Relaxed structures: I4/mcm CoSn2(100) on Fd-3m ZrMo2(111)

3 cells of CoSn2(100) on 4 of ZrMo2(111), with [001] along [10-1]; the film is strained by −0.9% and −1.5% in the plane and +0.8% along its normal. The learned potential PET-MAD placed the film on the substrate, for up to three pairs of terminations. DFT then relaxed up to 6 Å on each side of the interface, with the rest of the substrate held and the rest of the film rigid, and the same atoms of each slab alone.

The interface (24 Co, 48 Mo, 48 Sn and 24 Zr atoms), relaxed in r2SCAN+rVV10:
144
Lattice="5.3648 0 0 0 18.5843 0 0 0 38.4" pbc="T T F"
Mo 5.361 0.011 6.637
Mo 2.679 4.657 6.637
Mo 5.361 9.303 6.637
Mo 2.679 13.949 6.637
Zr 0.005 3.111 7.051
Zr 2.687 7.756 7.051
Zr 0.005 12.403 7.051
Zr 2.687 17.049 7.051
Mo 1.358 0.786 8.535
Mo 4.015 0.787 8.54
Mo 2.686 3.085 8.537
Mo 1.333 5.433 8.54
Mo 4.04 5.433 8.535
Mo 0.003 7.731 8.537
Mo 1.358 10.079 8.535
Mo 4.015 10.079 8.54
Mo 2.686 12.377 8.537
Mo 1.333 14.726 8.54
Mo 4.04 14.725 8.535
Mo 0.003 17.023 8.537
Zr 0.001 3.102 10.169
Zr 2.683 7.748 10.169
Zr 0.001 12.394 10.169
Zr 2.683 17.04 10.169
Mo 2.684 1.551 10.697
Mo 0.001 6.197 10.697
Mo 2.684 10.843 10.697
Mo 0.001 15.49 10.697
Zr 0.001 0.002 11.27
Zr 2.683 4.648 11.27
Zr 0.001 9.294 11.27
Zr 2.683 13.94 11.27
Mo 2.682 0 12.888
Mo 1.341 2.323 12.888
Mo 4.024 2.323 12.888
Mo 0 4.646 12.888
Mo 1.341 6.969 12.888
Mo 4.024 6.969 12.888
Mo 2.682 9.292 12.888
Mo 1.341 11.615 12.888
Mo 4.024 11.615 12.888
Mo 0 13.938 12.888
Mo 1.341 16.261 12.888
Mo 4.024 16.261 12.888
Zr 5.364 9.289 14.512
Zr 2.682 13.932 14.526
Zr 5.364 18.581 14.533
Zr 2.682 4.643 14.559
Mo 2.681 17.028 15.017
Mo 5.364 3.096 15.091
Mo 2.681 7.759 15.071
Mo 5.363 12.379 15.061
Zr 2.681 10.849 15.632
Zr 5.363 15.462 15.634
Zr 2.681 1.542 15.671
Zr 5.364 6.191 15.665
Mo 5.362 1.438 17.236
Mo 2.68 6.223 17.227
Mo 1.301 8.578 17.238
Mo 4.059 8.579 17.238
Mo 1.359 13.173 17.234
Mo 4 13.173 17.234
Mo 1.342 17.749 17.248
Mo 4.018 17.748 17.248
Mo 1.355 3.858 17.295
Mo 4.005 3.858 17.295
Mo 5.362 10.784 17.256
Mo 2.68 15.504 17.263
Zr 2.678 10.968 18.892
Zr 5.361 15.343 18.899
Zr 2.679 1.399 18.98
Zr 5.361 6.303 18.977
Sn 5.362 2.893 19.639
Sn 2.678 8.048 19.646
Sn 2.679 4.83 19.651
Sn 5.36 12.102 19.654
Sn 2.678 14.249 19.677
Sn 5.36 18.237 19.695
Co 1.339 1.013 21.344
Co 4.014 1.012 21.344
Co 1.33 6.749 21.334
Co 4.023 6.748 21.334
Co 1.329 13.178 21.465
Co 4.026 13.178 21.465
Sn 5.357 8.962 21.639
Sn 2.676 17.392 21.781
Sn 2.677 11.018 22.042
Sn 5.359 15.353 22.035
Sn 5.359 2.906 22.44
Sn 2.676 4.887 22.457
Sn 2.676 8.064 23.216
Sn 5.359 18.321 23.243
Sn 2.676 1.837 23.337
Sn 5.359 5.963 23.34
Sn 5.359 12.022 23.308
Sn 2.677 14.327 23.309
Co 1.366 10.069 24.335
Co 3.987 10.067 24.333
Co 1.313 16.311 24.316
Co 4.04 16.31 24.317
Co 1.333 3.895 24.404
Co 4.019 3.895 24.404
Sn 5.359 1.822 25.411
Sn 2.677 5.974 25.41
Sn 5.359 8.017 25.411
Sn 2.677 12.169 25.41
Sn 5.359 14.212 25.411
Sn 2.677 18.363 25.41
Sn 2.676 2.874 26.468
Sn 5.36 4.922 26.465
Sn 2.676 9.068 26.468
Sn 5.36 11.117 26.465
Sn 2.676 15.263 26.468
Sn 5.36 17.311 26.465
Co 1.336 0.8 27.495
Co 4.018 0.798 27.496
Co 1.336 6.995 27.495
Co 4.018 6.992 27.496
Co 1.336 13.19 27.495
Co 4.018 13.187 27.496
Sn 5.357 2.799 28.506
Sn 2.674 4.994 28.511
Sn 5.357 8.993 28.506
Sn 2.674 11.189 28.511
Sn 5.357 15.188 28.506
Sn 2.674 17.383 28.511
Sn 2.675 1.776 29.862
Sn 5.356 6.015 29.859
Sn 2.675 7.971 29.862
Sn 5.356 12.209 29.859
Sn 2.675 14.166 29.862
Sn 5.356 18.404 29.859
Co 1.329 3.893 30.391
Co 4.017 3.891 30.39
Co 1.329 10.088 30.391
Co 4.017 10.086 30.39
Co 1.329 16.283 30.391
Co 4.017 16.28 30.39
Sn 5.357 2.254 31.786
Sn 2.676 5.529 31.781
Sn 5.357 8.448 31.786
Sn 2.676 11.723 31.781
Sn 5.357 14.643 31.786
Sn 2.676 17.918 31.781

The strained slab of I4/mcm CoSn2(100) alone (24 Co and 48 Sn atoms), relaxed in r2SCAN+rVV10:
72
Lattice="5.3648 0 0 0 18.5843 0 0 0 25.6" pbc="T T F"
Sn 2.674 2.436 6.942
Sn 5.355 5.351 6.943
Sn 2.673 8.631 6.943
Sn 5.357 11.545 6.943
Sn 2.675 14.826 6.943
Sn 5.357 17.74 6.943
Co 1.332 0.797 8.315
Co 4.016 0.797 8.314
Co 1.33 6.992 8.315
Co 4.015 6.992 8.315
Co 1.332 13.186 8.315
Co 4.017 13.187 8.315
Sn 5.356 2.907 8.872
Sn 2.673 4.883 8.87
Sn 5.355 9.102 8.873
Sn 2.675 11.078 8.871
Sn 5.357 15.296 8.873
Sn 2.674 17.272 8.871
Sn 2.674 1.903 10.205
Sn 5.356 5.887 10.206
Sn 2.673 8.097 10.206
Sn 5.357 12.082 10.206
Sn 2.675 14.291 10.206
Sn 5.357 18.277 10.206
Co 1.334 3.895 11.217
Co 4.015 3.894 11.218
Co 1.334 10.09 11.22
Co 4.015 10.089 11.215
Co 1.333 16.284 11.217
Co 4.015 16.284 11.218
Sn 5.357 1.82 12.277
Sn 2.675 5.972 12.276
Sn 5.357 8.015 12.277
Sn 2.675 12.167 12.276
Sn 5.357 14.21 12.277
Sn 2.675 18.361 12.276
Sn 2.674 2.872 13.334
Sn 5.358 4.92 13.332
Sn 2.674 9.066 13.334
Sn 5.358 11.115 13.332
Sn 2.674 15.261 13.334
Sn 5.358 17.309 13.332
Co 1.334 0.798 14.361
Co 4.015 0.796 14.362
Co 1.334 6.993 14.361
Co 4.015 6.99 14.362
Co 1.334 13.188 14.361
Co 4.015 13.185 14.362
Sn 5.355 2.797 15.373
Sn 2.672 4.992 15.377
Sn 5.355 8.991 15.373
Sn 2.672 11.187 15.377
Sn 5.355 15.186 15.373
Sn 2.672 17.381 15.377
Sn 2.672 1.774 16.728
Sn 5.354 6.013 16.725
Sn 2.672 7.969 16.728
Sn 5.354 12.207 16.725
Sn 2.672 14.164 16.728
Sn 5.354 18.402 16.725
Co 1.327 3.891 17.257
Co 4.014 3.889 17.256
Co 1.327 10.086 17.257
Co 4.014 10.084 17.256
Co 1.327 16.281 17.257
Co 4.014 16.279 17.256
Sn 2.674 5.526 18.648
Sn 2.674 11.721 18.648
Sn 2.674 17.916 18.648
Sn 5.355 2.252 18.652
Sn 5.355 8.446 18.652
Sn 5.355 14.641 18.652

The interface (24 Co, 48 Mo, 48 Sn and 24 Zr atoms), relaxed in r2SCAN+rVV10:
144
Lattice="5.3648 0 0 0 18.5843 0 0 0 38.4" pbc="T T F"
Zr 2.689 1.557 6.899
Zr 0.007 6.203 6.899
Zr 2.689 10.85 6.899
Zr 0.007 15.496 6.899
Mo 0.004 -0.001 7.372
Mo 2.687 4.645 7.372
Mo 0.004 9.291 7.372
Mo 2.687 13.937 7.372
Zr 0.007 3.098 7.838
Zr 2.69 7.744 7.838
Zr 0.007 12.39 7.838
Zr 2.69 17.037 7.838
Mo 1.349 0.776 9.437
Mo 4.027 0.776 9.441
Mo 2.687 3.094 9.439
Mo 1.345 5.422 9.441
Mo 4.031 5.422 9.437
Mo 0.004 7.74 9.439
Mo 1.349 10.068 9.437
Mo 4.027 10.068 9.441
Mo 2.687 12.386 9.439
Mo 1.345 14.714 9.441
Mo 4.031 14.714 9.437
Mo 0.004 17.032 9.439
Zr 0.002 3.099 11.07
Zr 2.684 7.745 11.07
Zr 0.002 12.391 11.07
Zr 2.684 17.037 11.07
Mo 2.683 1.549 11.597
Mo 0 6.195 11.597
Mo 2.683 10.841 11.597
Mo 0 15.487 11.597
Zr 0 0 12.15
Zr 2.682 4.646 12.15
Zr 0 9.292 12.15
Zr 2.682 13.938 12.15
Mo 2.681 0.039 13.75
Mo 1.335 2.381 13.801
Mo 4.027 2.381 13.801
Mo 5.364 4.688 13.84
Mo 1.337 6.967 13.845
Mo 4.026 6.967 13.844
Mo 2.683 9.259 13.813
Mo 1.345 11.577 13.774
Mo 4.019 11.576 13.773
Mo 5.364 13.922 13.769
Mo 1.336 16.269 13.767
Mo 4.026 16.268 13.768
Zr 2.68 13.893 15.342
Zr 5.362 0.074 15.39
Zr 0.001 9.25 15.489
Zr 2.68 4.708 15.579
Mo 0.001 12.337 15.927
Mo 2.679 17.031 15.893
Mo 5.361 3.2 16.064
Mo 2.681 7.728 16.086
Zr 2.678 1.644 16.402
Zr 2.684 10.762 16.502
Zr 5.362 15.475 16.494
Zr 5.362 6.233 16.631
Mo 2.675 15.276 17.868
Mo 1.322 17.909 17.923
Mo 4.03 17.91 17.921
Mo 1.412 13.133 18.041
Mo 3.958 13.126 18.02
Mo 0.005 10.83 18.123
Mo 5.359 1.726 18.218
Mo 1.316 8.535 18.313
Mo 4.047 8.536 18.297
Mo 1.349 4.002 18.351
Mo 4.006 4.002 18.351
Mo 2.676 6.25 18.562
Sn 2.675 1.627 19.266
Sn 2.683 10.686 19.591
Sn 5.355 6.294 19.658
Sn 2.67 16.512 20.195
Sn 5.351 12.637 20.325
Sn 5.355 18.515 20.311
Co 3.932 8.226 20.848
Co 1.378 8.215 20.869
Co 1.257 1.981 21.268
Co 4.086 1.98 21.271
Co 1.398 14.459 21.273
Co 3.939 14.459 21.275
Sn 5.352 4.116 21.82
Sn 2.669 6.131 21.764
Sn 5.345 10.203 21.91
Sn 2.668 12.335 22.044
Sn 5.351 16.388 22.166
Sn 2.67 18.576 22.193
Sn 5.348 7.155 22.993
Sn 2.664 9.243 23.042
Sn 2.67 3.168 23.055
Sn 5.353 0.995 23.277
Sn 5.35 13.347 23.255
Sn 2.668 15.474 23.268
Co 1.324 5.155 24.1
Co 4.013 5.157 24.099
Co 1.338 11.3 24.172
Co 3.998 11.297 24.172
Co 1.321 17.52 24.245
Co 4.015 17.519 24.246
Sn 2.668 1.022 25.259
Sn 5.35 3.065 25.26
Sn 2.668 7.217 25.259
Sn 5.35 9.26 25.26
Sn 2.668 13.412 25.259
Sn 5.35 15.455 25.26
Sn 2.667 4.117 26.316
Sn 5.351 6.165 26.314
Sn 2.667 10.311 26.316
Sn 5.351 12.36 26.314
Sn 2.667 16.506 26.316
Sn 5.351 18.555 26.314
Co 1.327 2.043 27.343
Co 4.009 2.041 27.344
Co 1.327 8.238 27.343
Co 4.009 8.236 27.344
Co 1.327 14.433 27.343
Co 4.009 14.43 27.344
Sn 2.665 0.042 28.359
Sn 5.348 4.042 28.355
Sn 2.665 6.237 28.359
Sn 5.348 10.236 28.355
Sn 2.665 12.432 28.359
Sn 5.348 16.431 28.355
Sn 5.347 1.063 29.708
Sn 2.666 3.019 29.71
Sn 5.347 7.258 29.708
Sn 2.666 9.214 29.71
Sn 5.347 13.453 29.708
Sn 2.666 15.409 29.71
Co 1.32 5.136 30.239
Co 4.008 5.134 30.238
Co 1.32 11.331 30.239
Co 4.008 11.329 30.238
Co 1.32 17.526 30.239
Co 4.008 17.524 30.238
Sn 2.667 0.577 31.63
Sn 5.348 3.497 31.635
Sn 2.667 6.772 31.63
Sn 5.348 9.691 31.635
Sn 2.667 12.966 31.63
Sn 5.348 15.886 31.635

The slab of Fd-3m ZrMo2(111) alone (48 Mo and 24 Zr atoms), relaxed in r2SCAN+rVV10:
72
Lattice="5.3648 0 0 0 18.5843 0 0 0 25.6" pbc="T T F"
Zr 2.689 1.557 7.158
Zr 0.007 6.203 7.158
Zr 2.689 10.85 7.158
Zr 0.007 15.496 7.158
Mo 0.004 -0.001 7.632
Mo 2.687 4.645 7.632
Mo 0.004 9.291 7.632
Mo 2.687 13.937 7.632
Zr 0.007 3.098 8.097
Zr 2.69 7.744 8.097
Zr 0.007 12.39 8.097
Zr 2.69 17.037 8.097
Mo 1.349 0.776 9.697
Mo 4.027 0.776 9.701
Mo 2.687 3.094 9.699
Mo 1.345 5.422 9.701
Mo 4.031 5.422 9.697
Mo 0.004 7.74 9.699
Mo 1.349 10.068 9.697
Mo 4.027 10.068 9.701
Mo 2.687 12.386 9.699
Mo 1.345 14.714 9.701
Mo 4.031 14.714 9.697
Mo 0.004 17.032 9.699
Zr 0.002 3.099 11.33
Zr 2.684 7.745 11.33
Zr 0.002 12.391 11.33
Zr 2.684 17.037 11.33
Mo 2.683 1.549 11.857
Mo 0 6.195 11.857
Mo 2.683 10.841 11.857
Mo 0 15.487 11.857
Zr 0 0 12.41
Zr 2.682 4.646 12.41
Zr 0 9.292 12.41
Zr 2.682 13.938 12.41
Mo 2.68 0.003 14.063
Mo 1.349 2.324 14.068
Mo 4.019 2.317 14.056
Mo 0.002 4.654 14.062
Mo 1.333 6.97 14.07
Mo 4.026 6.964 14.062
Mo 2.681 9.297 14.062
Mo 1.35 11.617 14.069
Mo 4.02 11.609 14.057
Mo 0.002 13.946 14.063
Mo 1.333 16.262 14.071
Mo 4.026 16.255 14.061
Zr 2.681 4.646 15.701
Zr 0 9.292 15.7
Zr 2.682 13.937 15.701
Zr 0 18.582 15.7
Mo 0.025 3.09 16.233
Mo 2.656 7.736 16.246
Mo 0.028 12.382 16.238
Mo 2.655 17.029 16.247
Zr 2.711 1.553 16.86
Zr 5.34 6.202 16.86
Zr 2.713 10.844 16.859
Zr 5.337 15.491 16.863
Mo 4.108 3.869 18.246
Mo 3.95 8.488 18.242
Mo 3.954 17.787 18.243
Mo 0.102 1.494 18.334
Mo 0.104 10.787 18.336
Mo 4.101 13.137 18.25
Mo 2.571 15.405 18.34
Mo 1.503 4.007 18.395
Mo 2.572 6.102 18.355
Mo 1.174 8.665 18.387
Mo 1.512 13.309 18.403
Mo 1.167 17.96 18.399

The interface (24 Co, 48 Mo, 48 Sn and 24 Zr atoms), relaxed in r2SCAN+rVV10:
144
Lattice="5.3648 0 0 0 18.5843 0 0 0 38.4" pbc="T T F"
Mo 1.292 0.746 6.983
Mo 4.067 0.745 6.978
Mo 2.677 3.151 6.99
Mo 1.385 5.391 6.978
Mo 3.974 5.392 6.983
Mo 5.359 7.797 6.99
Mo 1.292 10.038 6.983
Mo 4.067 10.037 6.978
Mo 2.677 12.443 6.99
Mo 1.385 14.683 6.978
Mo 3.974 14.684 6.983
Mo 5.359 17.089 6.99
Zr 5.364 3.099 8.435
Zr 2.681 7.745 8.435
Zr 5.364 12.391 8.435
Zr 2.681 17.037 8.435
Mo 2.682 1.55 9.019
Mo 0 6.196 9.019
Mo 2.682 10.842 9.019
Mo 0 15.488 9.019
Zr 5.362 0.002 9.576
Zr 2.68 4.648 9.576
Zr 5.362 9.294 9.576
Zr 2.68 13.94 9.576
Mo 1.339 2.323 11.17
Mo 4.025 2.323 11.17
Mo 5.363 4.641 11.167
Mo 1.342 6.969 11.17
Mo 4.022 6.969 11.17
Mo 2.68 9.287 11.167
Mo 1.339 11.615 11.17
Mo 4.025 11.615 11.17
Mo 5.363 13.933 11.167
Mo 1.342 16.261 11.17
Mo 4.022 16.261 11.17
Mo 2.68 18.579 11.167
Zr 0 0 12.812
Zr 2.682 4.646 12.812
Zr 0 9.292 12.812
Zr 2.682 13.938 12.812
Mo 2.672 7.745 13.347
Mo 0.018 12.391 13.343
Mo 5.341 3.082 13.368
Mo 2.693 17.053 13.358
Zr 2.649 1.568 13.927
Zr 5.342 6.172 13.876
Zr 2.708 10.841 13.894
Zr 0.027 15.492 13.882
Mo 2.595 6.154 15.548
Mo 1.292 8.516 15.508
Mo 3.973 8.506 15.531
Mo 0.069 10.852 15.542
Mo 1.452 13.178 15.517
Mo 4.138 13.168 15.543
Mo 2.768 15.508 15.527
Mo 4.064 17.846 15.532
Mo 5.287 1.602 15.605
Mo 1.23 3.867 15.633
Mo 3.903 3.866 15.605
Mo 1.384 17.842 15.555
Zr 5.229 6.183 16.966
Zr 0.137 15.531 17.047
Zr 2.808 10.833 17.079
Zr 2.563 1.588 17.176
Mo 5.173 9.161 17.721
Mo 2.941 14.108 17.711
Mo 0.233 18.534 17.715
Mo 2.416 4.79 17.962
Zr 2.436 7.678 18.098
Zr 0.435 12.477 18.172
Zr 2.865 17.071 18.194
Zr 4.824 3.371 18.505
Sn 4.565 6.52 19.723
Sn 1.482 9.882 19.723
Sn 3.479 12.458 19.772
Sn 1.247 15.236 19.825
Sn 4.071 0.571 19.873
Sn 1.918 2.814 19.881
Co 0.463 4.732 20.933
Co 3.09 4.802 20.939
Co 0.067 17.247 20.967
Co 2.689 17.221 20.996
Co 5.24 11.131 21.125
Co 2.643 11.039 21.514
Sn 1.69 6.894 21.643
Sn 4.085 8.928 21.76
Sn 4.018 15.199 21.771
Sn 1.461 0.697 21.879
Sn 4.355 2.796 21.889
Sn 1.273 13.145 21.921
Sn 1.632 3.813 23.035
Sn 4.304 5.882 22.961
Sn 1.361 16.202 23.031
Sn 4.114 18.269 23.015
Sn 1.27 9.869 23.12
Sn 4.086 12.166 23.164
Co 2.788 7.889 23.949
Co 0.145 1.744 24.015
Co 2.717 14.181 24.021
Co 2.836 1.739 24.062
Co 0.065 7.905 24.14
Co 0.051 14.166 24.094
Sn 4.123 3.82 25.136
Sn 1.441 5.863 25.137
Sn 4.123 10.015 25.136
Sn 1.441 12.057 25.137
Sn 4.123 16.209 25.136
Sn 1.441 18.252 25.137
Sn 4.122 0.719 26.194
Sn 1.442 2.768 26.191
Sn 4.122 6.914 26.194
Sn 1.442 8.963 26.191
Sn 4.122 13.109 26.194
Sn 1.442 15.157 26.191
Co 0.099 4.838 27.221
Co 2.783 4.84 27.221
Co 0.099 11.033 27.221
Co 2.783 11.035 27.221
Co 0.099 17.228 27.221
Co 2.783 17.23 27.221
Sn 1.439 0.644 28.232
Sn 4.121 2.84 28.237
Sn 1.439 6.839 28.232
Sn 4.121 9.034 28.237
Sn 1.439 13.034 28.232
Sn 4.121 15.229 28.237
Sn 1.437 3.86 29.585
Sn 4.121 5.817 29.588
Sn 1.437 10.055 29.585
Sn 4.121 12.011 29.588
Sn 1.437 16.25 29.585
Sn 4.121 18.206 29.588
Co 0.098 1.737 30.116
Co 2.776 1.739 30.117
Co 0.098 7.932 30.116
Co 2.776 7.934 30.117
Co 0.098 14.126 30.116
Co 2.776 14.129 30.117
Sn 1.438 0.099 31.512
Sn 4.122 3.374 31.507
Sn 1.438 6.294 31.512
Sn 4.122 9.569 31.507
Sn 1.438 12.489 31.512
Sn 4.122 15.764 31.507
